Relaxed structures: Fd-3m C(100) on I4/mmm Ba4As2O(001)

4 cells of C(100) on 1 of Ba4As2O(001), with [01-1] along [010]; the film is strained by +2.1% and +2.1% in the plane and −0.5% along its normal. The learned potential PET-MAD placed the film on the substrate, for up to three pairs of terminations. DFT then relaxed up to 6 Å on each side of the interface, with the rest of the substrate held and the rest of the film rigid, and the same atoms of each slab alone.

The interface (As6Ba12C64H8O3), relaxed in r2SCAN+rVV10:
93
Lattice="5.1361 0 0 0 5.1361 0 0 0 53.76" pbc="T T F"
Ba 0.001 0.014 6.643
As 2.565 2.566 7.376
O 0.003 0.004 9.207
Ba 2.565 0.003 9.619
Ba 5.133 2.574 9.623
As 2.568 2.568 12.113
Ba 0 0 12.792
Ba 2.568 2.568 15.373
As 0 0 16.052
Ba 2.568 0 18.393
Ba 0 2.568 18.393
O 2.568 2.568 18.393
As 0 0 20.734
Ba 2.568 2.568 21.413
Ba 0 0 23.994
As 2.568 2.568 24.673
O 0 0.021 26.782
Ba 5.135 2.58 26.977
Ba 2.568 5.117 26.991
As 2.567 2.556 29.322
Ba 0 0.141 30.014
C 1.287 3.346 32.492
C 3.84 3.345 32.491
C 1.292 4.766 32.481
C 3.842 4.763 32.48
C 2.568 0.085 33.191
C 5.134 0.086 33.185
C 2.564 2.857 33.165
C 5.132 2.86 33.167
C 2.565 1.47 33.971
C 5.134 1.474 33.975
C 2.567 4.046 34.227
C 5.136 4.044 34.224
C 1.283 1.474 34.909
C 3.848 1.472 34.914
C 1.283 4.04 35.056
C 3.851 4.037 35.054
C 1.284 0.202 35.876
C 3.851 0.196 35.877
C 1.28 2.744 35.873
C 3.852 2.746 35.875
C 2.567 0.189 36.758
C 5.135 0.189 36.758
C 2.567 2.757 36.758
C 5.135 2.757 36.758
C 2.567 1.473 37.644
C 5.135 1.473 37.644
C 2.567 4.041 37.644
C 5.135 4.041 37.644
C 1.283 1.473 38.529
C 3.851 1.473 38.529
C 1.283 4.041 38.529
C 3.851 4.041 38.529
C 1.283 0.189 39.415
C 3.851 0.189 39.415
C 1.283 2.757 39.415
C 3.851 2.757 39.415
C 2.567 0.189 40.3
C 5.135 0.189 40.3
C 2.567 2.757 40.3
C 5.135 2.757 40.3
C 2.567 1.473 41.186
C 5.135 1.473 41.186
C 2.567 4.041 41.186
C 5.135 4.041 41.186
C 1.283 1.472 42.067
C 3.851 1.472 42.067
C 1.283 4.04 42.067
C 3.851 4.04 42.067
C 1.283 0.189 42.951
C 3.851 0.189 42.951
C 1.283 2.757 42.951
C 3.851 2.757 42.951
C 0 0.186 43.829
C 2.568 0.186 43.829
C 0 2.754 43.829
C 2.568 2.754 43.829
C 0 1.467 44.726
C 2.568 1.467 44.726
C 0 4.035 44.726
C 2.568 4.035 44.726
C 1.285 1.621 45.556
C 3.853 1.621 45.556
C 1.285 4.189 45.556
C 3.853 4.189 45.556
H 1.279 0.06 45.814
H 3.847 0.06 45.814
H 1.279 2.629 45.814
H 3.847 2.629 45.814
H 1.29 1.203 46.562
H 3.858 1.203 46.562
H 1.29 3.771 46.562
H 3.858 3.771 46.562

The strained slab of Fd-3m C(100) alone (C64H8), relaxed in r2SCAN+rVV10:
72
Lattice="5.1361 0 0 0 5.1361 0 0 0 28" pbc="T T F"
C 1.281 3.398 6.957
C 3.847 3.391 6.958
C 1.279 4.773 6.956
C 3.843 4.767 6.958
C 2.562 0.128 7.623
C 5.129 0.125 7.617
C 2.563 2.903 7.624
C 5.134 2.903 7.619
C 2.566 1.515 8.416
C 5.132 1.513 8.408
C 2.565 4.085 8.686
C 5.133 4.083 8.682
C 1.278 1.513 9.354
C 3.852 1.516 9.355
C 1.28 4.087 9.513
C 3.85 4.08 9.513
C 1.282 0.247 10.327
C 3.849 0.244 10.323
C 1.281 2.785 10.322
C 3.849 2.783 10.327
C 2.565 0.231 11.21
C 5.133 0.231 11.21
C 2.565 2.799 11.21
C 5.133 2.799 11.21
C 2.565 1.515 12.096
C 5.133 1.515 12.096
C 2.565 4.083 12.096
C 5.133 4.083 12.096
C 1.281 1.515 12.981
C 3.849 1.515 12.981
C 1.281 4.083 12.981
C 3.849 4.083 12.981
C 1.281 0.231 13.867
C 3.849 0.231 13.867
C 1.281 2.799 13.867
C 3.849 2.799 13.867
C 2.565 0.231 14.753
C 5.133 0.231 14.753
C 2.565 2.799 14.753
C 5.133 2.799 14.753
C 2.565 1.515 15.638
C 5.133 1.515 15.638
C 2.565 4.083 15.638
C 5.133 4.083 15.638
C 1.281 1.514 16.519
C 3.849 1.514 16.519
C 1.281 4.082 16.519
C 3.849 4.082 16.519
C 1.282 0.23 17.403
C 3.85 0.23 17.403
C 1.282 2.799 17.403
C 3.85 2.799 17.403
C 2.566 0.227 18.282
C 5.134 0.227 18.282
C 2.566 2.795 18.282
C 5.134 2.795 18.282
C 2.567 1.508 19.178
C 5.135 1.508 19.178
C 2.567 4.077 19.178
C 5.135 4.077 19.178
C 1.283 1.663 20.008
C 3.851 1.663 20.008
C 1.283 4.231 20.008
C 3.851 4.231 20.008
H 1.278 0.102 20.266
H 3.846 0.102 20.266
H 1.278 2.67 20.266
H 3.846 2.67 20.266
H 1.288 1.245 21.014
H 3.857 1.245 21.014
H 1.288 3.813 21.014
H 3.857 3.813 21.014
